Relaxed structures from a DFT study of an ordered monolayer of the thiol C12H23F3S (R-SH → RS* + H*, R = 12,12,12-trifluorododecyl, H* on a surface anion) on bare anatase TiO2(101)

They can include metastable forms, forms that only their symmetry keeps from distorting, and reference structures, such as a clean host or a free molecule. Many lattices were held, and may come from another functional. Learned potentials proposed many of the starting structures, and made any amorphous part.

A slab (36 C, 9 F, 69 H, 64 O, 3 S and 32 Ti atoms), relaxed in rev-vdW-DF2 with the first 24 atoms held:
213
Lattice="-13.2127 5.1237 0 -1.8875 -5.1237 0 0 0 48" pbc="T T F"
O -5.665 -3.598 1
O -1.889 -3.598 1
O -11.327 1.525 1
O -7.552 1.525 1
O -7.552 -1.496 1.66
O -3.777 -1.497 1.66
O -13.214 3.627 1.66
O -9.44 3.627 1.66
Ti -9.439 -2.004 1.879
Ti -5.664 -2.004 1.879
Ti -1.889 -2.004 1.879
Ti -11.326 3.12 1.879
Ti -1.89 -4.779 2.408
O -13.214 -0.04 2.402
O -9.439 -0.041 2.402
O -5.664 -0.041 2.402
O -1.889 -0.04 2.402
Ti -11.327 0.345 2.408
Ti -7.552 0.345 2.408
Ti -3.777 0.345 2.408
O -5.664 -2.953 3.378
O -1.889 -2.953 3.378
O -11.327 2.171 3.378
O -7.552 2.171 3.378
O -11.329 -0.09 4.484
O -7.546 -0.086 4.469
O -3.773 -0.092 4.486
O -13.21 5.032 4.483
Ti -5.657 -3.478 5.32
Ti -1.882 -3.473 5.335
Ti -11.326 1.648 5.313
Ti -7.546 1.667 5.332
O -3.774 -3.057 5.4
O -13.21 2.064 5.405
O -9.44 2.07 5.398
O -5.657 2.066 5.397
O -9.436 -1.556 5.97
O -5.658 -1.555 5.98
O -1.885 -1.562 5.984
Ti -7.545 -1.174 6.032
O -11.326 3.569 5.985
Ti -11.331 -1.199 6.083
Ti -3.774 -1.197 6.081
Ti -13.212 3.942 6.065
O -1.893 -4.498 6.898
O -11.312 0.631 6.89
O -7.557 0.63 6.882
O -3.757 0.625 6.893
O -7.552 -1.572 8.003
O -13.216 3.54 8.041
O -9.435 3.546 8.049
O -3.763 -1.587 8.057
Ti -11.321 0.218 8.796
Ti -7.541 0.234 8.848
Ti -3.765 0.207 8.812
Ti -1.877 -4.913 8.859
O -13.207 0.612 8.925
O -5.65 0.61 8.91
O -9.435 0.609 8.963
O -1.881 0.607 8.962
O -5.654 -3.02 9.513
O -11.318 2.104 9.528
O -7.547 2.101 9.514
O -1.884 -3.038 9.571
Ti -7.533 -2.616 9.551
Ti -13.205 2.487 9.628
Ti -3.774 -2.67 9.695
Ti -9.441 2.455 9.699
O -11.324 -0.805 10.422
O -7.52 -0.845 10.403
O -3.752 -0.82 10.439
O -13.198 4.28 10.435
O -5.681 2.06 11.499
O -3.823 -3.02 11.646
O -13.179 2.059 11.578
O -9.435 2.137 11.639
Ti -11.301 -1.172 12.295
Ti -3.792 -1.197 12.33
Ti -7.544 -1.22 12.434
O -9.414 -0.751 12.409
Ti -13.163 3.885 12.433
O -5.658 -0.866 12.454
O -1.871 -0.79 12.485
O -11.297 4.29 12.492
Ti -5.66 1.129 13.02
O -1.861 -4.486 13.202
O -7.509 0.597 13.245
O -3.811 0.633 13.195
O -11.301 0.652 13.236
Ti -13.196 1.121 13.186
Ti -3.754 -4.154 13.294
Ti -9.434 1 13.351
O -7.572 -2.381 13.899
O -3.683 -2.27 14.024
O -13.213 2.799 13.954
O -9.26 2.892 13.984
H -3.19 -1.795 14.749
H -8.849 3.27 14.794
H -12.492 4.513 15.491
S -1.985 0.064 15.566
S -9.508 0.297 15.623
H -7.322 1.325 15.595
H -5.409 -3.179 15.725
S -13.171 -0.01 15.663
H -7.235 -0.434 15.901
H -14.244 2.107 16.096
C -7.763 0.498 16.174
C -4.93 -3.846 16.461
C -13.769 1.347 16.736
H -3.224 -2.616 16.939
H -11.851 2.355 16.888
H -3.84 0.713 16.974
H -8.101 2.892 17.289
H -5.194 -1.187 17.425
H -14.539 0.91 17.388
C -4.094 -3.052 17.462
C -12.642 1.965 17.554
C -7.605 0.811 17.656
H -6.514 0.849 17.842
H -13.681 3.846 17.763
C -8.215 2.145 18.1
H -3.68 -3.75 18.215
C -4.842 -1.923 18.175
H -12.164 1.192 18.186
H -7.991 -0.019 18.275
H -9.304 2.035 18.261
C -13.212 3.089 18.422
H -5.75 -2.312 18.674
H -3.013 -0.893 18.698
H -11.369 4.188 18.726
H -14.036 2.684 19.043
H -8.356 -2.254 19.129
H -10.122 -0.402 19.106
C -3.939 -1.234 19.203
H -4.874 0.717 19.192
C -12.194 3.769 19.334
C -7.537 2.685 19.361
H -1.986 -4.634 19.498
H -3.612 -1.986 19.95
C -10.037 -1.152 19.917
C -4.581 -0.053 19.929
H -11.729 3.017 20.003
H -7.539 1.909 20.151
C -12.841 4.871 20.174
H -11.073 -1.35 20.256
H -5.523 -0.379 20.413
H -12.934 0.903 20.54
H -2.722 0.904 20.491
H -8.188 -0.366 20.716
H -0.463 -0.686 20.76
H -6.48 -2.582 20.928
H -9.919 1.47 20.888
C -3.666 0.586 20.975
C -9.218 -0.572 21.072
C -13.775 0.474 21.118
H -1.708 -2.818 21.215
C -6.193 -3.342 21.681
H -3.379 -0.175 21.727
C -9.802 0.703 21.68
H -13.32 -0.257 21.818
H -9.111 -1.338 21.865
C -14.464 1.579 21.917
H -10.825 0.497 22.053
H -5.254 1.461 22.155
H -4.351 -2.36 22.26
H -12.691 2.758 22.302
H -7.938 1.503 22.433
H -2.096 -3.978 22.488
C -5.294 -2.695 22.735
H -6.247 -0.754 22.685
H -9.684 3.299 22.701
C -8.95 1.266 22.819
C -13.53 2.317 22.874
H -1.45 -0.964 22.979
C -5.96 -1.513 23.439
H -5.005 -3.453 23.489
C -9.546 2.514 23.471
H -8.804 0.485 23.588
H -13.078 1.592 23.576
C -1.019 -1.711 23.676
H -6.907 -1.848 23.905
H -10.559 2.282 23.853
H -4.133 -0.525 24.062
H -12.451 4.559 24.12
H -1.875 -2.145 24.226
H -9.56 -1.844 24.248
H -5.98 1.126 24.415
C -5.085 -0.862 24.512
H -11.242 0.012 24.457
C -8.692 3.062 24.616
C -13.302 4.114 24.666
H -3.072 -4.248 24.778
C -11.186 -0.79 25.212
C -5.801 0.327 25.155
H -4.831 -1.604 25.287
H -8.59 2.299 25.405
H -12.886 3.372 25.367
C -0.821 0.08 25.451
H -12.211 -0.973 25.576
H -6.781 0.021 25.554
H -1.699 -0.331 25.976
F -13.861 1.183 25.975
F -3.758 1.291 25.953
F -9.07 -0.078 26.079
C -5.049 0.946 26.303
C -10.408 -0.246 26.383
C -1.848 -4.384 26.497
F -5.647 2.097 26.738
F -10.866 0.984 26.771
F -2.455 -3.287 27.043
F -4.944 0.109 27.372
F -10.457 -1.062 27.468
F -14.742 -0.103 27.519

A slab (64 O and 32 Ti atoms), relaxed in rev-vdW-DF2 with the first 24 atoms held:
96
Lattice="-13.2127 5.1237 0 -1.8875 -5.1237 0 0 0 48" pbc="T T F"
O -5.665 -3.598 1
O -1.89 -3.598 1
O -11.327 1.525 1
O -7.552 1.525 1
O -7.552 -1.497 1.66
O -3.777 -1.497 1.66
O -13.215 3.627 1.66
O -9.439 3.627 1.66
Ti -9.439 -2.004 1.878
Ti -5.664 -2.004 1.878
Ti -1.889 -2.004 1.878
Ti -11.326 3.12 1.878
Ti -1.89 -4.779 2.408
O -13.214 -0.041 2.402
O -9.439 -0.041 2.402
O -5.664 -0.041 2.402
O -1.889 -0.041 2.402
Ti -11.327 0.345 2.408
Ti -7.552 0.345 2.408
Ti -3.777 0.345 2.408
O -5.664 -2.953 3.378
O -1.889 -2.953 3.378
O -11.327 2.171 3.378
O -7.552 2.171 3.378
O -11.324 -0.091 4.472
O -7.55 -0.09 4.473
O -3.775 -0.09 4.472
O -13.212 5.034 4.472
Ti -5.661 -3.467 5.34
Ti -1.885 -3.467 5.34
Ti -11.324 1.656 5.34
Ti -7.549 1.657 5.341
O -3.775 -3.06 5.398
O -13.212 2.064 5.396
O -9.437 2.063 5.398
O -5.662 2.064 5.397
O -9.437 -1.559 5.975
O -5.662 -1.558 5.975
O -1.886 -1.559 5.974
Ti -11.325 -1.174 6.036
Ti -7.55 -1.174 6.035
Ti -3.775 -1.174 6.036
O -11.324 3.565 5.975
Ti -13.212 3.949 6.035
O -1.885 -4.512 6.891
O -11.325 0.611 6.89
O -7.549 0.611 6.892
O -3.775 0.611 6.891
O -7.547 -1.612 8.017
O -3.77 -1.61 8.016
O -13.21 3.513 8.016
O -9.433 3.513 8.017
Ti -1.884 -4.95 8.87
Ti -11.321 0.175 8.87
Ti -7.546 0.174 8.871
Ti -3.77 0.175 8.87
O -13.209 0.56 8.933
O -9.435 0.56 8.932
O -5.659 0.56 8.933
O -1.884 0.56 8.932
O -5.658 -3.063 9.51
O -1.884 -3.063 9.51
O -11.322 2.061 9.51
O -7.547 2.06 9.511
Ti -7.547 -2.657 9.568
Ti -3.771 -2.656 9.568
Ti -13.209 2.467 9.568
Ti -9.434 2.467 9.568
O -11.322 -0.909 10.435
O -7.547 -0.909 10.434
O -3.771 -0.908 10.434
O -13.21 4.215 10.434
O -3.77 -3.17 11.53
O -13.208 1.953 11.53
O -9.434 1.953 11.531
O -5.658 1.953 11.53
Ti -11.321 -1.335 12.495
Ti -7.546 -1.335 12.495
Ti -3.771 -1.335 12.495
O -9.433 -0.947 12.476
O -5.659 -0.947 12.476
O -1.883 -0.947 12.476
Ti -13.209 3.789 12.493
O -11.321 4.176 12.478
Ti -3.771 -4.11 13.049
Ti -5.658 1.015 13.05
Ti -13.208 1.015 13.05
Ti -9.433 1.014 13.05
O -1.884 -4.624 13.289
O -11.321 0.5 13.289
O -7.546 0.5 13.289
O -3.771 0.5 13.289
O -7.546 -2.503 13.928
O -3.772 -2.503 13.928
O -13.209 2.621 13.928
O -9.434 2.621 13.928

A slab (36 C, 9 F, 69 H, 64 O, 3 S and 32 Ti atoms), relaxed in rev-vdW-DF2 with the first 24 atoms held:
213
Lattice="-9.4376 -5.1237 0 5.6626 -5.1237 0 0 0 48" pbc="T T F"
O -3.777 -8.722 1
O -5.665 -3.598 1
O -1.889 -3.598 1
O 1.886 -3.598 1
O -5.664 -6.62 1.66
O -1.889 -6.62 1.66
O 1.886 -6.62 1.66
O -0.002 -1.496 1.66
Ti -3.776 -7.128 1.879
Ti -0.001 -7.128 1.879
Ti -1.889 -2.004 1.879
Ti 1.886 -2.004 1.879
Ti -3.777 -9.903 2.408
O -7.552 -5.164 2.402
O -3.777 -5.164 2.402
O -0.002 -5.164 2.402
O 3.773 -5.164 2.402
Ti -5.665 -4.779 2.408
Ti -1.89 -4.779 2.408
Ti 1.885 -4.779 2.408
O -3.776 -8.077 3.378
O -0.001 -8.077 3.378
O -1.889 -2.953 3.378
O 1.886 -2.953 3.378
O -5.664 -5.212 4.471
O -1.886 -5.214 4.478
O 1.891 -5.217 4.477
O -0.002 -0.096 4.485
Ti -3.775 -8.613 5.333
Ti -5.664 -3.461 5.335
Ti -1.881 -3.474 5.334
Ti 1.887 -3.463 5.324
O -5.663 -8.182 5.395
O -1.89 -8.181 5.394
O -3.772 -3.056 5.391
O 0.002 -3.06 5.399
O -7.55 -6.686 5.978
O -3.775 -6.682 5.979
O 0.001 -6.685 5.977
Ti -5.658 -6.3 6.032
Ti 1.891 -6.314 6.045
O -1.886 -1.562 5.992
Ti -1.895 -6.31 6.056
Ti 0.001 -1.188 6.09
O -3.771 -9.63 6.896
O -5.662 -4.497 6.887
O -1.884 -4.503 6.893
O 1.879 -4.506 6.888
O -5.668 -6.705 8.005
O -1.871 -6.717 8.026
O 1.881 -6.722 8.036
O 0.003 -1.6 8.055
Ti 1.884 -4.902 8.811
Ti -3.777 -10.088 8.86
Ti -5.672 -4.905 8.852
Ti -1.876 -4.922 8.85
O -7.553 -4.535 8.934
O -3.774 -4.519 8.925
O 3.773 -4.533 8.912
O 0.002 -4.539 8.958
O -3.776 -8.158 9.489
Ti -5.653 -7.763 9.543
O -1.883 -3.045 9.542
O 1.888 -3.042 9.522
O 0 -8.172 9.559
Ti -1.909 -7.772 9.608
Ti -3.77 -2.664 9.604
Ti 0.003 -2.665 9.718
O -5.662 -5.99 10.411
O -1.91 -5.985 10.421
O 1.906 -5.971 10.423
O -0.018 -0.854 10.455
O -5.628 -8.212 11.498
O -1.933 -8.206 11.56
O -3.737 -3.06 11.601
O 0.007 -3.091 11.625
Ti 1.89 -6.298 12.321
Ti -5.714 -6.356 12.416
Ti -1.861 -6.371 12.421
O -7.568 -5.972 12.447
O -0.004 -5.962 12.431
O 3.78 -6.022 12.507
O -3.79 -5.927 12.465
Ti -0.003 -1.327 12.472
Ti 3.799 -4.016 13.021
Ti -3.789 -4.107 13.127
Ti -1.934 -9.135 13.163
O -5.69 -4.519 13.216
O -1.894 -4.507 13.245
O 1.926 -4.534 13.203
O -3.8 -9.656 13.287
Ti -0.007 -4.09 13.369
O -5.707 -7.522 13.891
O -1.892 -7.467 13.934
O 0.065 -2.372 14.021
O -3.905 -2.315 13.995
H 1.179 -6.954 14.664
H -7.604 -6.411 15.139
S -7.446 -5.153 15.628
S -3.772 -5.178 15.594
S 0.089 -5.247 15.583
H 5.251 -5.314 15.659
H 1.929 -3.661 15.663
H -2.423 -5.112 15.823
H -3.858 -8.033 16.11
H -5.011 -3.258 16.341
C -9.099 -5.017 16.408
C 1.45 -4.321 16.406
H -2.63 -2.543 16.594
H 2.21 -5.058 16.724
C -4.279 -3.922 16.829
C -3.669 -8.732 16.943
H -1.706 -7.832 17.167
H 0.323 -0.627 17.228
H 0.181 -2.806 17.257
C -3.105 -3.138 17.398
H -4.601 -8.765 17.539
H -6.829 -7.207 17.509
H -4.812 -4.466 17.628
C 0.97 -3.5 17.601
C -2.519 -8.211 17.816
H -2.331 -3.843 17.758
H 1.359 -6.64 18.197
H -3.481 -6.316 18.234
H 0.489 -4.17 18.34
C 2.113 -2.723 18.264
H -2.085 -9.047 18.4
H 3.782 -5.981 18.429
H 2.885 -3.436 18.61
C -3.543 -2.238 18.552
C -2.941 -7.108 18.786
H -1.081 -6.012 18.805
H 0.855 -1.181 19.14
H -6.168 -5.535 19.222
C -2.372 -1.496 19.192
H -4.047 -2.854 19.324
C 1.676 -1.856 19.448
H -3.668 -7.522 19.513
C -1.759 -6.495 19.537
H -1.605 -2.229 19.512
H -1.165 -7.304 20.009
C -6.619 -6.146 20.03
H 2.1 -5.041 20.07
H -2.795 -4.693 20.151
H 4.544 -4.384 20.247
H 1.247 -2.501 20.24
H -5.813 -6.82 20.379
C 2.879 -5.761 20.384
C -2.169 -5.485 20.608
H -0.346 -4.324 20.578
H -7.822 -4.524 20.824
C 4.046 -5.007 21.018
H -5.404 -3.829 20.999
H 2.4 -6.404 21.149
C -7.044 -5.23 21.178
C -0.979 -4.846 21.323
H -2.818 -5.986 21.355
H -0.851 -0.606 21.362
H -0.342 -5.643 21.755
C -5.88 -4.448 21.786
H 2.841 -3.41 21.838
H -7.529 -5.838 21.968
H -2.027 -3.075 22.001
H -4.175 -7.843 22.064
H -5.098 -5.159 22.118
C 3.617 -4.121 22.184
C -1.376 -3.864 22.426
H 0.435 -2.685 22.351
H -1.37 -7.937 22.633
C -4.673 -8.472 22.829
H 1.055 -7.309 22.805
H 3.125 -4.747 22.955
C -6.275 -3.552 22.962
C -0.171 -3.219 23.109
H -3.905 -9.182 23.187
H -1.987 -4.388 23.185
H 0.484 -4.014 23.517
H -5.872 -6.857 23.623
C -5.077 -2.827 23.577
H -6.77 -4.164 23.743
H -1.182 -1.443 23.833
H -4.307 -3.569 23.859
C -5.137 -7.598 23.993
H -3.487 -6.195 23.984
H -8.171 -6.168 24.186
C -0.548 -2.256 24.234
H -0.523 -6.341 24.523
H 1.943 -5.76 24.6
H -5.673 -8.229 24.726
C -3.992 -6.873 24.697
C 0.233 -7.098 24.797
C 0.692 -1.659 24.9
H -3.239 -7.608 25.029
H -1.144 -2.79 24.991
H 1.358 -2.458 25.265
C 1.474 -6.405 25.364
H -0.227 -7.729 25.58
H -5.248 -5.332 25.61
F 5.227 -4.852 25.747
H -3.434 -2.02 25.68
F -2.741 -4.454 25.75
C -4.489 -6.076 25.904
C 0.383 -0.783 26.085
F 0.246 -4.571 26.285
H -4.956 -6.742 26.649
C 1.193 -5.531 26.56
F -7.912 -5.352 26.608
C -3.387 -5.33 26.608
F 2.317 -4.855 26.961
F -2.424 -6.161 27.1
F -0.238 -1.453 27.09
F 0.741 -6.237 27.63
F -3.848 -4.578 27.645

A slab (36 C, 9 F, 69 H, 64 O, 3 S and 32 Ti atoms), relaxed in rev-vdW-DF2 with the first 24 atoms held:
213
Lattice="-9.4376 -5.1237 0 5.6626 -5.1237 0 0 0 48" pbc="T T F"
O -3.777 -8.722 1
O -5.665 -3.598 1
O -1.889 -3.598 1
O 1.886 -3.598 1
O -5.664 -6.62 1.66
O -1.889 -6.62 1.66
O 1.886 -6.62 1.66
O -0.002 -1.496 1.66
Ti -3.776 -7.128 1.879
Ti -0.001 -7.128 1.879
Ti -1.889 -2.004 1.879
Ti 1.886 -2.004 1.879
Ti -3.777 -9.903 2.408
O -7.552 -5.164 2.402
O -3.777 -5.164 2.402
O -0.002 -5.164 2.402
O 3.773 -5.164 2.402
Ti -5.665 -4.779 2.408
Ti -1.89 -4.779 2.408
Ti 1.885 -4.779 2.408
O -3.776 -8.077 3.378
O -0.001 -8.077 3.378
O -1.889 -2.953 3.378
O 1.886 -2.953 3.378
O -5.668 -5.216 4.483
O -1.887 -5.208 4.471
O 1.887 -5.216 4.488
O 0.001 -0.096 4.488
Ti -3.775 -8.608 5.32
Ti -5.665 -3.479 5.319
Ti -1.888 -3.456 5.334
Ti 1.889 -3.476 5.318
O -5.664 -8.183 5.394
O -1.889 -8.183 5.395
O 0.002 -3.055 5.399
O -3.779 -3.049 5.393
O -7.55 -6.683 5.993
O -3.776 -6.683 5.971
O -0.003 -6.681 5.985
Ti -1.892 -6.301 6.032
O -1.888 -1.562 5.995
Ti -5.659 -6.323 6.08
Ti 1.879 -6.32 6.087
Ti 0.006 -1.198 6.094
O -3.788 -9.62 6.895
O -5.646 -4.496 6.889
O -1.895 -4.487 6.886
O 1.889 -4.49 6.895
O -5.661 -6.706 8.047
O -1.895 -6.685 8.001
O 1.895 -6.696 8.062
O 0 -1.583 8.065
Ti -3.776 -10.047 8.817
Ti -5.663 -4.919 8.807
Ti -1.885 -4.88 8.845
Ti 1.889 -4.9 8.806
O -7.551 -4.516 8.905
O 0.003 -4.496 8.939
O -3.776 -4.511 8.965
O 3.773 -4.518 8.954
O -3.777 -8.144 9.508
O 0 -8.143 9.503
Ti -1.891 -7.747 9.535
O -1.891 -3.027 9.575
O 1.89 -3.021 9.557
Ti -5.655 -7.796 9.695
Ti -3.793 -2.664 9.704
Ti 0.01 -2.669 9.726
O -1.859 -5.966 10.399
O -5.682 -5.941 10.426
O 1.873 -5.919 10.442
O -0.004 -0.809 10.451
O -1.887 -8.171 11.479
O -5.641 -8.147 11.626
O -3.805 -2.974 11.638
O 0.014 -3.017 11.647
Ti -5.675 -6.342 12.312
Ti 1.894 -6.287 12.312
Ti 0.034 -1.219 12.339
Ti -1.914 -6.331 12.397
O -3.783 -5.911 12.415
O -7.542 -6.028 12.492
O -0.008 -5.907 12.528
O 3.781 -5.927 12.519
Ti -1.886 -9.106 13.003
O -3.715 -9.63 13.166
O -5.705 -4.501 13.156
O -1.932 -4.478 13.164
O 1.912 -4.432 13.154
Ti -3.784 -4.137 13.317
Ti 3.792 -4.137 13.334
Ti 0 -4.149 13.37
O -1.919 -7.488 13.866
O -5.499 -7.393 14.028
O -3.825 -2.257 14.009
O -0.079 -2.278 14.061
H -4.92 -6.904 14.685
H 1.55 -6.946 14.846
H -0.555 -1.783 14.785
H -5.961 -3.772 15.421
S -0.022 -5.106 15.538
S -3.892 -5.05 15.539
S 3.874 -5.081 15.555
H -4.05 -8.361 16.127
C -5.439 -4.324 16.218
H 0.804 -2.99 16.367
H -6.089 -5.163 16.526
H -1.721 -2.847 16.556
C -4.749 -9.003 16.689
H -6.408 -7.638 16.65
C 0.206 -3.807 16.802
H -1.349 -7.389 17.112
H -4.513 -2.568 17.065
H -4.152 -9.592 17.407
C -5.833 -8.203 17.408
C -5.182 -3.387 17.39
C -1.112 -3.285 17.366
H 0.81 -4.265 17.603
H -1.704 -4.129 17.763
H 2.893 -3.802 17.844
C -0.82 -7.915 17.93
H -4.71 -6.47 18.112
H -0.243 -1.427 18.056
H 2.928 -6.3 18.201
H -4.642 -3.925 18.191
H -1.49 -8.729 18.27
H -7.197 -6.081 18.392
C -5.382 -7.249 18.517
C -0.874 -2.243 18.46
H 0.075 -6.118 18.718
H -2.433 -5.86 18.877
C -2.167 -1.654 19.023
C -0.571 -6.941 19.079
C -6.617 -6.618 19.17
H -4.796 -7.8 19.278
H -0.286 -2.696 19.283
H -2.808 -2.474 19.402
H 2.155 -2.306 19.52
C -1.849 -6.357 19.676
H 4.371 -4.941 19.764
H 0.007 -7.45 19.877
H 1.868 -4.688 19.925
H -2.49 -7.179 20.05
H -5.7 -4.837 20.004
C 3.735 -5.765 20.141
H -8.214 -4.582 20.113
C -6.353 -5.666 20.334
H -0.934 -4.549 20.433
H -3.427 -4.267 20.615
C 2.449 -5.186 20.728
C -1.579 -5.367 20.807
C -7.649 -5.096 20.916
H -1.343 -1.121 20.952
H -5.793 -6.195 21.129
H 1.808 -6.013 21.091
H -8.297 -5.93 21.249
C -2.85 -4.778 21.411
H 3.332 -3.369 21.503
H -0.992 -5.872 21.601
H -1.115 -8.423 21.746
H 0.82 -3.13 21.68
H -3.5 -5.6 21.768
H -3.615 -8.138 21.858
C 2.696 -4.199 21.867
C -7.431 -4.129 22.078
H -1.946 -2.978 22.209
H -4.429 -2.679 22.314
C 1.413 -3.631 22.471
C -2.601 -3.799 22.558
C -3.064 -8.678 22.653
H 3.28 -4.699 22.664
H 0.782 -4.465 22.835
H -6.874 -4.645 22.884
H -3.728 -9.503 22.973
C -3.898 -3.221 23.121
H -7.188 -6.916 23.245
H -2.04 -4.31 23.366
H -4.568 -4.05 23.415
H -2.13 -6.928 23.508
H -0.245 -1.647 23.531
C 1.67 -2.658 23.619
H -4.601 -6.527 23.676
C -2.809 -7.74 23.831
H 2.627 -6.575 24.04
H 0.142 -6.254 24.003
C -3.702 -2.286 24.316
C 0.384 -2.162 24.281
C -4.072 -7.129 24.437
H 2.304 -3.148 24.378
H -2.267 -8.293 24.622
H -4.761 -7.931 24.745
H -0.199 -3.023 24.65
C 0.615 -6.862 24.794
H -0.072 -7.688 25.031
H -8.137 -5.489 25.103
H -3.206 -2.824 25.143
F 4.317 -5.109 25.16
H -3.1 -5.399 25.362
C 0.685 -1.213 25.441
F -5.742 -4.964 25.482
C -3.732 -6.256 25.647
F 1.493 -4.906 25.869
C 0.681 -6 26.027
C -0.544 -0.633 26.082
H 1.251 -1.728 26.233
C -4.944 -5.704 26.344
F -0.566 -5.506 26.346
H -3.172 -6.834 26.402
F -1.33 -1.577 26.677
F -5.75 -6.686 26.851
F -4.011 -9.951 27.036
F 1.131 -6.676 27.118
F -4.624 -4.874 27.372

A slab (24 C, 6 F, 46 H, 48 O, 2 S and 24 Ti atoms), relaxed in rev-vdW-DF2 with the first 18 atoms held:
150
Lattice="-9.4376 5.1237 0 -1.8875 -5.1237 0 0 0 48" pbc="T T F"
O -1.889 -3.598 1
O -7.552 1.525 1
O -3.777 1.525 1
O -7.552 -1.496 1.66
O -3.777 -1.496 1.66
O -9.44 3.627 1.66
Ti -5.664 -2.004 1.879
Ti -1.889 -2.004 1.879
Ti -7.551 3.12 1.879
Ti -1.89 -4.779 2.408
O -9.439 -0.04 2.402
O -5.664 -0.04 2.402
O -1.889 -0.04 2.402
Ti -7.552 0.345 2.408
Ti -3.777 0.345 2.408
O -5.664 -2.953 3.378
O -1.889 -2.953 3.378
O -7.552 2.171 3.378
O -7.553 -0.094 4.483
O -3.776 -0.091 4.481
O -9.438 5.035 4.471
Ti -1.888 -3.459 5.338
Ti -7.552 1.646 5.319
Ti -3.774 1.65 5.335
O -3.777 -3.055 5.397
O -9.435 2.069 5.392
O -5.665 2.066 5.395
O -5.665 -1.561 5.982
O -1.889 -1.559 5.984
O -7.55 3.564 5.985
Ti -9.434 3.952 6.035
Ti -7.553 -1.198 6.076
Ti -3.781 -1.182 6.062
O -1.888 -4.498 6.884
O -7.538 0.623 6.89
O -3.782 0.623 6.896
O -3.791 -1.592 8.035
O -9.441 3.544 8.013
O -7.543 -1.592 8.053
Ti -7.55 0.203 8.807
Ti -1.885 -4.905 8.859
Ti -3.77 0.2 8.858
O -9.432 0.603 8.91
O -1.89 0.598 8.927
O -5.662 0.603 8.957
O -1.887 -3.034 9.511
O -7.55 2.096 9.515
O -5.666 -3.046 9.576
Ti -3.778 -2.645 9.625
Ti -9.429 2.5 9.561
Ti -5.671 2.448 9.687
O -3.762 -0.861 10.427
O -7.544 -0.821 10.431
O -9.417 4.269 10.421
O -9.454 2.035 11.517
O -3.741 -3.087 11.58
O -5.729 2.106 11.641
Ti -7.55 -1.203 12.316
Ti -3.738 -1.25 12.434
O -5.645 -0.783 12.421
O -1.871 -0.834 12.445
O -9.428 -0.869 12.486
Ti -9.44 3.88 12.463
Ti -9.438 1.107 13.04
Ti -3.759 -4.016 13.193
O -7.569 0.626 13.245
O -1.862 -4.544 13.303
O -3.754 0.609 13.26
Ti -5.652 0.966 13.302
O -3.764 -2.338 13.945
O -9.452 2.721 13.915
O -5.481 2.862 14.001
H -6.714 -1.931 14.665
H -8.031 -0.219 15.581
S -1.878 -0.075 15.645
S -5.658 0.128 15.572
H -7.696 2.337 15.723
H -3.178 0.14 15.998
H -2.145 -3.57 16.293
C -7.339 0.274 16.286
H -4.247 -2.286 16.497
C -7.818 1.687 16.606
C -3.001 -4.02 16.827
H -8.912 1.632 16.788
H -7.318 -0.338 17.204
C -3.951 -2.941 17.334
H -9.711 -0.791 17.379
H -6.086 2.51 17.621
H -2.606 -4.623 17.661
H -4.877 -3.412 17.714
C -7.158 2.324 17.827
H -2.332 -1.726 18.106
H -4.379 -0.279 18.076
C -7.854 3.624 18.229
H -8.93 3.415 18.402
C -3.307 -2.12 18.457
H -7.187 1.615 18.678
C -4.179 -0.956 18.929
H -9.808 1.172 18.985
H -5.17 -1.341 19.241
H -3.08 -2.784 19.315
H -8.079 -0.634 19.322
C -9.159 -0.833 19.475
H -4.448 1.753 19.622
H -2.531 0.15 19.796
C -9.868 0.471 19.839
H -10.948 0.268 19.987
C -3.556 -0.167 20.081
H -7.327 3.588 20.329
C -4.364 1.067 20.488
H -9.934 3.164 20.588
H -5.403 0.764 20.73
H -3.431 -0.831 20.959
H -8.229 1.345 20.953
C -9.312 1.15 21.089
H -6.392 -1.328 21.224
C -10.026 2.457 21.435
H -4.595 -3.054 21.458
H -1.673 -2.862 21.551
C -3.762 1.81 21.68
H -9.386 0.454 21.949
C -6.411 -2.045 22.068
H -5.591 2.833 22.233
H -0.651 0.028 22.3
H -3.723 1.128 22.552
H -8.415 3.313 22.605
C -9.497 3.104 22.713
H -6.46 0.676 22.961
H -1.881 -0.937 23.134
C -0.798 -0.734 23.087
H -4.783 -1.143 23.184
C -5.855 -1.378 23.327
H -9.582 2.384 23.547
C -6.611 -0.109 23.724
H -7.693 -0.321 23.754
F -2.933 -3.072 23.959
H -5.894 -2.101 24.163
C -0.329 -0.184 24.436
H -10.589 0.103 24.408
F -6.771 2.686 24.693
C -2.991 -4.096 24.879
C -6.161 0.404 25.094
H -5.089 0.665 25.092
F -2.44 0.758 25.061
H -0.442 -0.943 25.229
C -6.914 1.62 25.557
F -8.265 1.396 25.659
H -6.309 -0.372 25.865
F -2.53 -3.582 26.056
F -6.493 2.06 26.778
